Relaxed point defects in BC9O2F6 (P21/c)

Each is one defect in a periodic cell, named by the atoms that it adds and removes. Nearby atoms may have rearranged, and its site needn't be the most stable one. Unless it was free, the lattice is the bulk crystal's, which may come from another functional.

One interstitial Ni atom (B8C72F48NiO16, charge +2), loosely relaxed in r2SCAN+rVV10:
145
Lattice="-5.5082 0 9.6876 -6.3616 0 -9.5873 0 -13.6601 0" pbc="T T T"
F -6.393 -4.771 -8.558
C -5.745 -7.972 -8.513
B -6.154 -12.167 -8.22
O -5.567 -13.323 -7.559
C -6.051 -7.664 -7.184
F -6.171 -2.484 -7.236
C -7.357 -2.051 -6.826
C -7.286 -8.143 -6.645
F -8.016 -5.178 -6.459
C -5.209 -6.815 -6.378
C -7.673 -2.287 -5.494
C -7.583 -7.911 -5.254
F -4.926 -0.72 -5.275
C -5.57 -6.529 -5.048
C -8.877 -1.833 -4.977
F -5.495 -10.695 -4.796
O -3.639 -5.207 -4.779
O -8.649 -8.449 -4.739
F -6.825 -2.951 -4.721
C -3.445 -11.806 -4.49
C -6.728 -7.11 -4.474
F -7.378 -12.874 -4.287
C -4.71 -5.729 -4.264
C -4.661 -11.364 -4.004
F -3.222 -2.082 -3.789
C -8.522 -12.507 -3.709
C -2.569 -12.532 -3.704
F -9.194 -2.056 -3.708
B -8.849 -8.502 -3.251
B -2.908 -8.491 -3.331
F -4.255 -8.436 -3.079
C -7.081 -6.832 -3.137
F -2.322 -9.652 -2.879
C -5.011 -5.495 -2.876
F -8.275 -9.666 -2.779
C -4.989 -11.633 -2.683
O -2.223 -7.33 -2.681
O -8.157 -7.341 -2.612
F -2.948 -4.367 -2.458
C -8.828 -12.82 -2.389
C -2.884 -12.837 -2.38
F -8.881 -4.362 -2.396
F -6.182 -11.214 -2.271
C -6.239 -5.986 -2.332
O -6.92 -0.518 -2.104
C -10.067 -4.795 -1.982
C -4.134 -4.794 -2.041
C -10.075 -12.354 -1.86
F -6.796 -2.836 -1.907
C -4.117 -12.341 -1.846
F -4.875 -1.596 -1.7
F -10.777 -1.557 -1.566
C -7.979 0.001 -1.574
C -2.046 -0.032 -1.576
B -6.215 -1.685 -1.455
F -5.824 -8.899 -0.97
C -6.539 -5.69 -1
C -10.382 -4.542 -0.652
C -4.449 -4.532 -0.713
C -10.41 -12.62 -0.503
C -4.418 -12.586 -0.462
F -1.74 -6.096 -0.471
F -7.681 -6.074 -0.421
C -2.408 -0.314 -0.251
C -5.655 -4.977 -0.199
C -8.316 -0.251 -0.226
C -11.585 -4.998 -0.138
O -11.555 -12.243 -0.007
F -2.338 -9.771 0.011
O -0.499 -1.666 0.017
O -6.419 -1.619 0.044
O -5.504 -12.056 0.059
F -8.162 -9.896 0.098
F -9.538 -3.859 0.114
F -3.602 -3.854 0.052
C -3.571 -13.384 0.32
C -0.269 -8.678 0.269
C -6.153 -8.635 0.285
C -9.462 -13.293 0.352
F -4.152 -7.505 0.525
C -1.567 -1.13 0.529
F -10.097 -7.614 0.602
C -7.476 -1.081 0.557
C -7.34 -9.101 0.817
C -1.487 -9.1 0.778
C -5.295 -7.9 1.094
F -5.971 -4.742 1.068
B -5.632 -11.995 1.516
Ni -8.934 -11.708 1.588
C -9.852 -13.637 1.706
C -3.926 -0.006 1.651
F -7.059 -12.076 1.81
F -1.034 -11.875 1.766
F -10.722 -11.051 1.789
C -1.868 -1.356 1.92
C -7.779 -1.321 1.948
F -5.155 -10.821 2.01
C -7.662 -8.841 2.132
C -1.805 -8.834 2.104
O -5.009 -13.14 2.176
C -5.613 -7.61 2.427
F -5.727 -2.456 2.363
F -8.829 -9.386 2.541
F -2.997 -9.256 2.516
C -9.008 -0.832 2.501
C -3.094 -0.848 2.461
O -3.682 -6.284 2.731
O -9.637 -6.316 2.783
C -6.909 -2.03 2.782
F -3.592 -3.964 2.92
C -6.831 -8.111 2.978
F -9.552 -3.989 2.962
C -4.769 -6.774 3.248
F -7.613 -5.191 3.157
B -8.957 -5.143 3.417
B -3 -5.12 3.376
F -2.72 -11.555 3.813
C -9.304 -1.133 3.832
C -3.392 -1.127 3.798
F -8.602 -11.535 3.928
C -7.218 -2.3 4.115
C -7.144 -7.883 4.367
F -4.534 -0.726 4.373
C -5.132 -6.505 4.58
C -8.421 -1.852 4.633
F -5.094 -10.656 4.816
O -8.222 -8.417 4.865
O -3.2 -5.19 4.868
F -6.367 -2.976 4.868
C -3.049 -11.788 5.072
C -6.292 -7.087 5.151
F -6.935 -12.914 5.398
C -4.273 -5.714 5.375
C -4.258 -11.345 5.577
C -6.652 -6.82 6.491
F -3.834 -8.441 6.587
C -4.578 -5.491 6.765
C -4.587 -11.636 6.897
F -5.763 -11.207 7.32
C -5.806 -5.986 7.305
O -6.473 -0.527 7.582
F -6.293 -2.847 7.706
B -5.774 -1.687 8.22
C -6.106 -5.705 8.641
F -5.453 -8.937 8.695

One interstitial Ni atom (B8C72F48NiO16), loosely relaxed in r2SCAN+rVV10:
145
Lattice="-5.5082 0 9.6876 -6.3616 0 -9.5873 0 -13.6601 0" pbc="T T T"
F -6.332 -4.739 -8.688
Ni -5.852 -9.882 -8.547
B -6.086 -12.371 -7.855
F -7.391 -12.251 -7.503
O -5.453 -13.555 -7.354
F -5.329 -11.251 -7.305
C -6.015 -7.53 -7.337
F -6.237 -2.618 -7.206
C -7.248 -8.05 -6.798
C -7.397 -2.131 -6.78
F -8.03 -5.19 -6.624
C -5.179 -6.73 -6.514
C -7.573 -7.826 -5.425
C -7.696 -2.356 -5.444
C -5.543 -6.463 -5.175
F -4.756 -0.921 -5.14
O -8.665 -8.346 -4.927
O -3.6 -5.161 -4.862
C -8.868 -1.847 -4.908
F -5.518 -10.649 -4.657
F -6.86 -3.059 -4.689
C -6.721 -7.042 -4.622
C -3.459 -11.773 -4.411
C -4.697 -5.689 -4.373
F -7.5 -12.841 -4.171
C -4.671 -11.337 -3.898
F -2.912 -2.076 -3.684
C -2.583 -12.492 -3.612
F -9.162 -2.029 -3.625
C -8.622 -12.479 -3.534
B -8.818 -8.459 -3.446
B -2.915 -8.424 -3.399
C -7.088 -6.789 -3.293
F -4.253 -8.417 -3.107
F -8.174 -9.613 -3.029
C -5.015 -5.471 -2.986
F -2.276 -9.56 -2.941
O -8.183 -7.296 -2.781
O -2.259 -7.231 -2.788
C -4.994 -11.617 -2.578
C -6.247 -5.973 -2.462
F -8.838 -4.394 -2.541
F -2.946 -4.362 -2.518
C -2.884 -12.795 -2.284
C -8.865 -12.809 -2.199
F -6.197 -11.223 -2.168
C -10.041 -4.783 -2.124
C -4.147 -4.788 -2.127
O -6.893 -0.445 -2.017
F -6.785 -2.771 -1.917
F -4.848 -1.554 -1.757
C -4.116 -12.311 -1.742
C -10.08 -12.345 -1.594
C -2.045 -13.651 -1.484
F -10.809 -1.606 -1.541
B -6.181 -1.631 -1.443
C -7.98 -0.004 -1.449
F -5.93 -8.888 -1.052
C -6.552 -5.707 -1.122
C -10.34 -4.527 -0.796
C -4.48 -4.547 -0.806
F -7.696 -6.12 -0.552
F -1.724 -6.012 -0.583
C -4.421 -12.557 -0.356
C -11.554 -4.95 -0.279
C -5.69 -5.002 -0.302
C -10.355 -12.685 -0.23
C -2.416 -0.304 -0.167
F -2.217 -9.823 -0.133
C -8.304 -0.361 -0.131
F -8.296 -9.779 -0.013
C -0.212 -8.517 0.01
F -9.465 -3.893 -0.021
F -3.643 -3.872 -0.02
O -0.512 -1.673 0.077
O -6.317 -1.615 0.053
O -5.488 -12.016 0.161
C -6.226 -8.669 0.223
C -3.576 -13.374 0.413
O -11.443 -12.202 0.361
F -4.183 -7.609 0.436
F -10.05 -7.388 0.441
C -9.486 -13.521 0.485
C -1.339 -9.136 0.615
C -7.407 -1.158 0.603
C -1.586 -1.144 0.595
C -7.429 -9.109 0.751
C -5.331 -7.974 1.022
C -11.181 -7.87 1.009
F -6.019 -4.773 0.968
B -5.703 -11.989 1.647
C -3.934 -0.002 1.739
C -9.814 -0.256 1.79
F -7.056 -12.075 1.879
C -1.688 -8.831 1.951
C -7.667 -1.445 1.989
C -1.893 -1.399 1.979
F -5.147 -10.833 2.148
C -7.732 -8.851 2.075
O -5.016 -13.161 2.27
F -5.563 -2.491 2.343
F -2.842 -9.358 2.359
C -5.628 -7.666 2.353
F -8.923 -9.293 2.499
C -3.095 -0.859 2.538
O -3.692 -6.328 2.614
C -8.902 -1.019 2.571
O -9.565 -6.251 2.689
F -3.605 -4 2.778
C -6.747 -2.105 2.802
C -6.861 -8.139 2.904
F -9.477 -3.93 2.875
C -4.777 -6.816 3.15
F -7.547 -5.14 3.109
B -3.011 -5.153 3.239
B -8.905 -5.097 3.349
C -9.133 -1.279 3.926
C -3.375 -1.121 3.879
F -8.634 -11.512 4.018
F -2.92 -11.497 4.029
C -6.993 -2.346 4.147
C -7.17 -7.872 4.286
C -5.134 -6.515 4.472
F -4.489 -0.675 4.479
O -3.193 -5.203 4.728
C -8.182 -1.909 4.711
O -8.259 -8.372 4.799
F -6.087 -2.979 4.885
C -6.308 -7.072 5.053
F -5.238 -10.638 5.155
C -4.275 -5.714 5.243
C -3.179 -11.762 5.303
F -6.947 -12.876 5.493
C -4.361 -11.321 5.879
F -3.8 -8.481 6.432
C -6.675 -6.752 6.371
C -4.577 -5.454 6.628
C -4.615 -11.604 7.212
C -5.82 -5.908 7.167
F -5.781 -11.176 7.7
O -6.461 -0.473 7.679
F -6.378 -2.802 7.754
B -5.8 -1.671 8.28
F -5.567 -8.467 8.366
C -6.099 -5.621 8.505

One interstitial Ni atom (B8C72F48NiO16, charge +1, atomic moments summing to 1.1 μB), loosely relaxed in r2SCAN+rVV10:
145
Lattice="-5.5082 0 9.6876 -6.3616 0 -9.5873 0 -13.6601 0" pbc="T T T"
F -6.387 -4.784 -8.56
C -5.743 -7.981 -8.506
B -6.17 -12.146 -8.211
F -5.301 -11.011 -7.829
O -5.588 -13.313 -7.561
C -6.048 -7.67 -7.178
F -6.171 -2.492 -7.238
C -7.354 -2.053 -6.826
C -7.286 -8.145 -6.64
F -8.018 -5.156 -6.465
C -5.205 -6.821 -6.371
C -7.666 -2.287 -5.492
F -4.939 -0.716 -5.28
C -7.587 -7.907 -5.25
C -5.566 -6.53 -5.048
C -8.869 -1.83 -4.978
F -5.494 -10.692 -4.786
O -3.63 -5.214 -4.78
O -8.659 -8.443 -4.736
F -6.817 -2.952 -4.721
C -3.451 -11.818 -4.493
C -6.733 -7.109 -4.473
F -7.372 -12.881 -4.286
C -4.708 -5.734 -4.268
C -4.663 -11.37 -4
F -3.24 -2.079 -3.797
C -8.521 -12.508 -3.708
C -2.575 -12.543 -3.708
F -9.184 -2.054 -3.709
B -8.849 -8.497 -3.251
B -2.901 -8.494 -3.342
F -4.248 -8.448 -3.082
C -7.084 -6.831 -3.142
F -2.314 -9.658 -2.891
C -5.009 -5.496 -2.878
F -8.271 -9.66 -2.776
C -4.99 -11.636 -2.678
O -2.219 -7.336 -2.689
O -8.164 -7.335 -2.612
F -2.943 -4.367 -2.462
C -8.828 -12.817 -2.384
C -2.888 -12.845 -2.382
F -8.875 -4.365 -2.395
F -6.18 -11.212 -2.264
C -6.239 -5.987 -2.335
O -6.907 -0.507 -2.102
C -10.062 -4.8 -1.982
C -4.133 -4.793 -2.046
C -10.072 -12.343 -1.851
F -6.785 -2.829 -1.913
C -4.117 -12.346 -1.845
F -4.868 -1.591 -1.704
C -7.98 -13.658 -1.571
F -10.785 -1.573 -1.575
C -2.05 -0.039 -1.577
B -6.213 -1.671 -1.455
F -5.816 -8.9 -0.97
C -6.536 -5.691 -1.003
C -10.377 -4.552 -0.653
C -4.451 -4.53 -0.722
C -10.401 -12.609 -0.482
C -4.415 -12.585 -0.458
F -1.735 -6.107 -0.475
F -7.676 -6.082 -0.418
C -2.41 -0.321 -0.252
C -5.656 -4.976 -0.203
C -8.32 -0.262 -0.235
C -11.581 -5.009 -0.141
O -11.552 -12.204 0.005
F -2.339 -9.771 0.015
F -3.605 -3.85 0.045
O -0.508 -1.681 0.013
O -6.413 -1.606 0.038
O -5.493 -12.046 0.067
F -8.153 -9.901 0.101
F -9.533 -3.873 0.117
C -3.569 -13.387 0.322
C -9.491 -13.323 0.341
C -0.267 -8.683 0.278
C -6.145 -8.637 0.286
F -4.153 -7.501 0.528
C -1.57 -1.137 0.528
F -10.093 -7.622 0.606
C -7.482 -1.075 0.551
C -7.331 -9.106 0.82
C -1.485 -9.104 0.787
C -5.294 -7.9 1.098
F -5.969 -4.741 1.066
B -5.618 -11.978 1.529
Ni -8.955 -11.69 1.591
C -9.87 -13.635 1.688
F -1.081 -11.917 1.747
C -3.919 -0.002 1.656
F -7.028 -12.039 1.832
C -1.867 -1.36 1.921
C -7.789 -1.314 1.942
F -5.112 -10.808 2.009
C -7.66 -8.844 2.132
C -1.805 -8.836 2.109
O -4.995 -13.128 2.185
C -5.606 -7.606 2.431
F -5.723 -2.441 2.352
F -8.829 -9.385 2.541
F -3.003 -9.247 2.519
C -9.022 -0.825 2.49
C -3.089 -0.848 2.463
O -3.676 -6.277 2.732
O -9.626 -6.329 2.787
C -6.912 -2.022 2.77
F -3.603 -3.957 2.927
C -6.826 -8.113 2.973
F -9.559 -3.999 2.961
F -7.611 -5.191 3.151
C -4.764 -6.77 3.252
B -8.957 -5.152 3.419
B -3.003 -5.113 3.378
F -2.715 -11.554 3.811
C -9.314 -1.127 3.821
C -3.387 -1.125 3.801
F -8.609 -11.544 3.924
C -7.234 -2.287 4.095
C -7.138 -7.882 4.363
F -4.529 -0.725 4.376
C -5.125 -6.504 4.58
C -8.437 -1.845 4.623
F -5.088 -10.666 4.819
O -8.22 -8.418 4.858
O -3.195 -5.188 4.868
F -6.384 -2.964 4.856
C -3.039 -11.794 5.075
C -6.291 -7.092 5.148
F -6.942 -12.928 5.395
C -4.27 -5.717 5.373
C -4.249 -11.353 5.585
C -6.647 -6.825 6.483
F -3.835 -8.442 6.595
C -4.573 -5.495 6.765
C -4.58 -11.631 6.902
F -5.765 -11.203 7.32
C -5.802 -5.992 7.301
O -6.479 -0.536 7.58
F -6.301 -2.855 7.7
B -5.779 -1.696 8.217
C -6.1 -5.713 8.636
F -5.453 -8.941 8.701
